Relaxed structures from a DFT study of CH3 adsorbed on Mo(110) precovered with 5.3 CH3 per nm²

They can include metastable forms and reference structures, such as a clean host or a free molecule. Learned potentials proposed many of the starting structures, and made any amorphous part.

A slab (C7H21Mo64), relaxed in rev-vdW-DF2 with the first 32 atoms held:
92
Lattice="10.9074 0 0 -3.6358 10.2836 0 0 0 22.5" pbc="T T F"
Mo 0 0 6
Mo 2.727 0 6
Mo 5.454 0 6
Mo 8.181 0 6
Mo -0.909 2.571 6
Mo 1.818 2.571 6
Mo 4.545 2.571 6
Mo 7.272 2.571 6
Mo -1.818 5.142 6
Mo 0.909 5.142 6
Mo 3.636 5.142 6
Mo 6.363 5.142 6
Mo -2.727 7.713 6
Mo 0 7.713 6
Mo 2.727 7.713 6
Mo 5.454 7.713 6
Mo 0.909 1.285 8.226
Mo 3.636 1.285 8.226
Mo 6.363 1.285 8.226
Mo 9.089 1.285 8.226
Mo 0 3.856 8.226
Mo 2.727 3.856 8.226
Mo 5.454 3.856 8.226
Mo 8.181 3.856 8.226
Mo -0.909 6.427 8.226
Mo 1.818 6.427 8.226
Mo 4.545 6.427 8.226
Mo 7.272 6.427 8.226
Mo -1.818 8.998 8.226
Mo 0.909 8.998 8.226
Mo 3.636 8.998 8.226
Mo 6.363 8.998 8.226
Mo 5.437 -0.001 10.45
Mo -0.889 2.568 10.431
Mo 1.8 2.57 10.433
Mo 0.004 7.694 10.448
Mo 2.736 7.717 10.443
Mo 2.717 0.003 10.472
Mo 8.174 0.012 10.491
Mo 10.895 0.008 10.472
Mo 4.558 2.563 10.496
Mo 7.263 2.577 10.495
Mo -1.809 5.141 10.467
Mo 0.922 5.134 10.463
Mo 3.643 5.112 10.464
Mo 6.375 5.146 10.454
Mo -2.731 7.742 10.456
Mo 5.455 7.709 10.456
Mo 0.835 1.285 12.633
Mo 3.614 1.264 12.571
Mo 2.808 3.846 12.641
Mo 0.062 3.864 12.626
Mo 8.217 3.876 12.577
Mo 1.789 6.422 12.619
Mo 7.29 6.372 12.623
Mo -0.909 6.457 12.608
Mo 4.532 6.478 12.598
Mo -1.821 8.958 12.602
Mo 0.946 9.026 12.621
Mo 3.643 8.974 12.6
Mo 9.025 1.302 12.652
Mo 6.374 8.955 12.688
Mo 6.41 1.265 12.773
Mo 5.423 3.891 12.765
C 4.6 0.357 14.406
C 7.219 4.781 14.411
C 0.279 5.595 14.362
C 4.659 8.057 14.426
C -2.871 9.905 14.398
H 0.887 0.708 14.709
C 7.777 1.276 14.678
C 4.046 3.897 14.667
H 0.251 4.524 14.725
H 7.269 5.863 14.743
H 1.279 5.987 14.721
H 4.568 6.971 14.723
H 0.915 9.558 14.737
H 8.901 1.428 14.764
H 2.923 3.747 14.754
H 3.718 0.841 14.89
H 5.493 0.767 14.916
H 8.1 4.298 14.899
H 6.322 4.369 14.913
H 5.591 8.397 14.924
H -2.024 9.369 14.898
H 7.125 9.581 14.938
H -0.469 6.133 14.988
H 3.812 8.547 14.959
H 7.38 2.138 15.239
H 4.444 3.04 15.237
H 4.225 4.819 15.243
H 7.596 0.363 15.265

A slab (C7H21Mo64), relaxed in rev-vdW-DF2 with the first 32 atoms held:
92
Lattice="10.9074 0 0 -3.6358 10.2836 0 0 0 22.5" pbc="T T F"
Mo 0 0 6
Mo 2.727 0 6
Mo 5.454 0 6
Mo 8.181 0 6
Mo -0.909 2.571 6
Mo 1.818 2.571 6
Mo 4.545 2.571 6
Mo 7.272 2.571 6
Mo -1.818 5.142 6
Mo 0.909 5.142 6
Mo 3.636 5.142 6
Mo 6.363 5.142 6
Mo -2.727 7.713 6
Mo 0 7.713 6
Mo 2.727 7.713 6
Mo 5.454 7.713 6
Mo 0.909 1.285 8.226
Mo 3.636 1.285 8.226
Mo 6.363 1.285 8.226
Mo 9.089 1.285 8.226
Mo 0 3.856 8.226
Mo 2.727 3.856 8.226
Mo 5.454 3.856 8.226
Mo 8.181 3.856 8.226
Mo -0.909 6.427 8.226
Mo 1.818 6.427 8.226
Mo 4.545 6.427 8.226
Mo 7.272 6.427 8.226
Mo -1.818 8.998 8.226
Mo 0.909 8.998 8.226
Mo 3.636 8.998 8.226
Mo 6.363 8.998 8.226
Mo 2.724 -0.001 10.433
Mo 7.253 2.588 10.438
Mo -0.014 7.71 10.447
Mo 5.465 7.697 10.42
Mo 5.438 0.005 10.461
Mo 8.177 0.003 10.457
Mo -0.914 2.588 10.478
Mo 1.825 2.581 10.468
Mo 4.515 2.575 10.471
Mo -1.804 5.138 10.484
Mo 0.945 5.141 10.466
Mo 3.642 5.145 10.474
Mo 6.371 5.123 10.492
Mo 2.726 7.714 10.472
Mo 8.169 7.705 10.463
Mo -3.626 10.282 10.453
Mo 0.856 1.19 12.606
Mo 6.348 1.242 12.605
Mo 3.569 1.332 12.631
Mo 9.04 1.283 12.587
Mo -0.034 3.837 12.644
Mo 5.541 3.854 12.631
Mo -0.865 6.433 12.603
Mo 1.811 6.444 12.603
Mo 4.547 6.428 12.64
Mo 7.275 6.534 12.617
Mo -1.751 8.96 12.613
Mo 0.934 9.043 12.63
Mo 3.653 8.986 12.598
Mo 6.322 9.044 12.613
Mo 2.728 3.81 12.762
Mo 8.199 3.815 12.798
C 10.23 0.397 14.359
C 3.021 5.808 14.412
C -2.06 7.316 14.359
C 2.462 9.825 14.366
H 6.131 0.61 14.728
H 0.316 0.796 14.721
H 3.374 1.382 14.735
C 3.175 2.5 14.658
C -1.246 3.797 14.661
C 6.762 3.948 14.655
H 5.642 4.075 14.743
H 7.845 6.969 14.741
H -1.988 8.389 14.714
H 1.464 9.435 14.73
H 6.572 9.605 14.712
H -0.115 3.712 14.753
H 4.015 6.232 14.751
H 2.948 4.824 14.914
H 2.253 6.456 14.904
H 9.468 0.896 14.992
H -1.296 6.787 14.971
H 3.219 9.29 14.982
H 2.219 2.605 15.201
H 9.307 2.92 15.222
H -1.498 4.694 15.244
H 7.132 4.838 15.189
H 3.979 2.945 15.266
H 6.996 3.054 15.255

A slab (C7H21Mo64), relaxed in rev-vdW-DF2 with the first 32 atoms held:
92
Lattice="10.9074 0 0 -3.6358 10.2836 0 0 0 22.5" pbc="T T F"
Mo 0 0 6
Mo 2.727 0 6
Mo 5.454 0 6
Mo 8.181 0 6
Mo -0.909 2.571 6
Mo 1.818 2.571 6
Mo 4.545 2.571 6
Mo 7.272 2.571 6
Mo -1.818 5.142 6
Mo 0.909 5.142 6
Mo 3.636 5.142 6
Mo 6.363 5.142 6
Mo -2.727 7.713 6
Mo 0 7.713 6
Mo 2.727 7.713 6
Mo 5.454 7.713 6
Mo 0.909 1.285 8.226
Mo 3.636 1.285 8.226
Mo 6.363 1.285 8.226
Mo 9.089 1.285 8.226
Mo 0 3.856 8.226
Mo 2.727 3.856 8.226
Mo 5.454 3.856 8.226
Mo 8.181 3.856 8.226
Mo -0.909 6.427 8.226
Mo 1.818 6.427 8.226
Mo 4.545 6.427 8.226
Mo 7.272 6.427 8.226
Mo -1.818 8.998 8.226
Mo 0.909 8.998 8.226
Mo 3.636 8.998 8.226
Mo 6.363 8.998 8.226
Mo 3.629 5.131 10.444
Mo 0.007 0.004 10.454
Mo 2.728 0.005 10.488
Mo 1.827 2.568 10.475
Mo 4.549 2.583 10.462
Mo 7.269 2.56 10.463
Mo 9.991 2.571 10.475
Mo 0.908 5.137 10.453
Mo 9.087 5.139 10.481
Mo 6.386 5.151 10.464
Mo -2.732 7.738 10.458
Mo 0.002 7.698 10.45
Mo 2.735 7.715 10.451
Mo 5.458 7.709 10.459
Mo 1.788 10.279 10.454
Mo 4.555 10.272 10.47
Mo 0.846 1.281 12.65
Mo 6.431 1.303 12.61
Mo 9.081 1.296 12.611
Mo 2.751 3.84 12.609
Mo 0.048 3.857 12.645
Mo 5.4 3.852 12.609
Mo 1.806 6.395 12.606
Mo 7.293 6.356 12.637
Mo -0.9 6.453 12.594
Mo 4.542 6.453 12.608
Mo -1.83 8.961 12.588
Mo 0.944 9.038 12.637
Mo 3.626 9.005 12.604
Mo 3.701 1.242 12.733
Mo 6.348 8.982 12.676
Mo 8.138 3.896 12.752
C 7.921 1.899 14.448
C 3.909 3.255 14.449
C 0.294 5.609 14.354
C 4.679 8.071 14.395
C -2.903 9.887 14.385
C 0.574 10.271 14.64
H 0.887 0.675 14.729
H 0.249 4.546 14.74
C 7.634 5.17 14.66
H 1.297 5.995 14.709
H 4.538 6.981 14.692
H 0.807 9.162 14.742
H 6.929 1.477 14.772
H 4.899 3.693 14.762
H 7.401 6.277 14.755
H 8.685 1.242 14.932
H 3.146 3.907 14.94
H 5.607 8.368 14.922
H 3.839 8.6 14.912
H -2.099 9.3 14.891
H 7.064 9.585 14.889
H 3.854 2.278 14.957
H 7.997 2.877 14.956
H -0.448 6.176 14.96
H 3.288 0.1 15.235
H 5.034 0.469 15.19
H 6.816 4.685 15.217
H 8.566 5.064 15.24

A slab (C7H21Mo64), relaxed in rev-vdW-DF2 with the first 32 atoms held:
92
Lattice="10.9074 0 0 -3.6358 10.2836 0 0 0 22.5" pbc="T T F"
Mo 0 0 6
Mo 2.727 0 6
Mo 5.454 0 6
Mo 8.181 0 6
Mo -0.909 2.571 6
Mo 1.818 2.571 6
Mo 4.545 2.571 6
Mo 7.272 2.571 6
Mo -1.818 5.142 6
Mo 0.909 5.142 6
Mo 3.636 5.142 6
Mo 6.363 5.142 6
Mo -2.727 7.713 6
Mo 0 7.713 6
Mo 2.727 7.713 6
Mo 5.454 7.713 6
Mo 0.909 1.285 8.226
Mo 3.636 1.285 8.226
Mo 6.363 1.285 8.226
Mo 9.089 1.285 8.226
Mo 0 3.856 8.226
Mo 2.727 3.856 8.226
Mo 5.454 3.856 8.226
Mo 8.181 3.856 8.226
Mo -0.909 6.427 8.226
Mo 1.818 6.427 8.226
Mo 4.545 6.427 8.226
Mo 7.272 6.427 8.226
Mo -1.818 8.998 8.226
Mo 0.909 8.998 8.226
Mo 3.636 8.998 8.226
Mo 6.363 8.998 8.226
Mo 7.266 2.541 10.438
Mo 4.555 2.58 10.443
Mo 0.915 5.156 10.446
Mo -0.002 0.007 10.464
Mo 2.726 0.005 10.502
Mo 5.447 0.013 10.473
Mo 1.823 2.532 10.475
Mo -0.902 2.556 10.459
Mo -1.806 5.132 10.451
Mo 3.649 5.138 10.461
Mo 6.367 5.168 10.451
Mo -2.716 7.717 10.487
Mo 0.006 7.712 10.459
Mo 2.742 7.714 10.488
Mo 5.458 7.715 10.463
Mo 4.54 10.265 10.451
Mo 6.412 1.278 12.623
Mo 9.103 1.359 12.608
Mo 0.035 3.812 12.601
Mo 5.462 3.817 12.601
Mo 2.754 3.899 12.6
Mo 8.175 3.91 12.562
Mo 1.82 6.394 12.612
Mo 7.257 6.398 12.616
Mo 0.921 8.913 12.623
Mo 6.365 8.937 12.621
Mo -1.873 8.97 12.599
Mo 3.585 9.027 12.634
Mo 3.594 1.332 12.719
Mo -0.87 6.381 12.695
Mo 4.577 6.402 12.709
Mo 0.942 1.292 12.755
C -0.436 2.248 14.39
C 5.481 2.301 14.434
C 8.326 5.418 14.392
C 2.892 5.468 14.404
C -0.571 8.195 14.356
C 4.876 8.32 14.393
H 9.38 1.966 14.597
H -0.428 3.374 14.603
C 2.408 1.123 14.694
H 5.604 3.395 14.71
H 2.723 4.406 14.742
H 8.141 4.35 14.712
H 0.375 8.719 14.701
H 5.822 8.845 14.725
H -0.472 7.192 14.83
H 1.499 0.522 14.914
H 6.376 1.8 14.887
H -1.63 5.684 14.897
H 3.864 5.742 14.873
H 7.516 6.005 14.896
H 2.102 6.061 14.929
H 4.923 7.344 14.918
H -1.403 8.697 14.902
H 4.048 8.899 14.883
H 4.605 1.968 15.007
H 3.214 0.462 15.06
H 0.082 1.843 15.272
H 2.377 2.029 15.319

A slab (C7H21Mo64), relaxed in rev-vdW-DF2 with the first 32 atoms held:
92
Lattice="10.9074 0 0 -3.6358 10.2836 0 0 0 22.5" pbc="T T F"
Mo 0 0 6
Mo 2.727 0 6
Mo 5.454 0 6
Mo 8.181 0 6
Mo -0.909 2.571 6
Mo 1.818 2.571 6
Mo 4.545 2.571 6
Mo 7.272 2.571 6
Mo -1.818 5.142 6
Mo 0.909 5.142 6
Mo 3.636 5.142 6
Mo 6.363 5.142 6
Mo -2.727 7.713 6
Mo 0 7.713 6
Mo 2.727 7.713 6
Mo 5.454 7.713 6
Mo 0.909 1.285 8.226
Mo 3.636 1.285 8.226
Mo 6.363 1.285 8.226
Mo 9.089 1.285 8.226
Mo 0 3.856 8.226
Mo 2.727 3.856 8.226
Mo 5.454 3.856 8.226
Mo 8.181 3.856 8.226
Mo -0.909 6.427 8.226
Mo 1.818 6.427 8.226
Mo 4.545 6.427 8.226
Mo 7.272 6.427 8.226
Mo -1.818 8.998 8.226
Mo 0.909 8.998 8.226
Mo 3.636 8.998 8.226
Mo 6.363 8.998 8.226
Mo -0.909 2.586 10.433
Mo -1.797 5.15 10.444
Mo 1.816 10.271 10.428
Mo 8.208 0.005 10.46
Mo 1.809 2.562 10.462
Mo 4.558 2.58 10.478
Mo 7.276 2.579 10.467
Mo 0.915 5.133 10.459
Mo 3.629 5.125 10.472
Mo 6.384 5.141 10.471
Mo -0.002 7.699 10.486
Mo 2.738 7.707 10.456
Mo 5.454 7.7 10.466
Mo 8.161 7.715 10.475
Mo -0.912 10.278 10.458
Mo 7.27 10.281 10.48
Mo 3.641 1.187 12.605
Mo 9.142 1.212 12.612
Mo 0.92 1.34 12.603
Mo 6.332 1.299 12.62
Mo 8.12 3.814 12.615
Mo 0.052 3.874 12.607
Mo 2.775 3.894 12.629
Mo 7.306 6.383 12.623
Mo -0.952 6.467 12.631
Mo 4.604 6.45 12.596
Mo -1.787 9.007 12.644
Mo 0.929 8.985 12.609
Mo 3.582 9.004 12.589
Mo 5.411 3.798 12.743
Mo 1.847 6.427 12.696
Mo 6.333 9.027 12.754
C 2.103 0.487 14.361
C 6.809 2.898 14.396
C 0.17 5.476 14.373
C 6.082 7.056 14.41
C 2.16 8.297 14.401
H 6.789 1.783 14.648
H 7.897 3.188 14.605
C 3.939 3.784 14.64
C 9.459 0.014 14.653
H 3.114 0.821 14.731
H 9.27 1.127 14.745
H -0.019 4.411 14.709
H 5.067 6.68 14.734
H 3.091 8.838 14.733
H 2.829 3.96 14.772
H -1.629 9.714 14.75
H 1.369 1.088 14.947
H 1.102 5.756 14.905
H -0.651 6.072 14.857
H 6.827 6.371 14.89
H 2.25 7.296 14.877
H 6.193 8.023 14.932
H 1.325 8.826 14.925
H 4.139 2.845 15.178
H 6.272 3.352 15.242
H 4.391 4.619 15.2
H 4.994 9.838 15.215
H 6.752 10.171 15.235
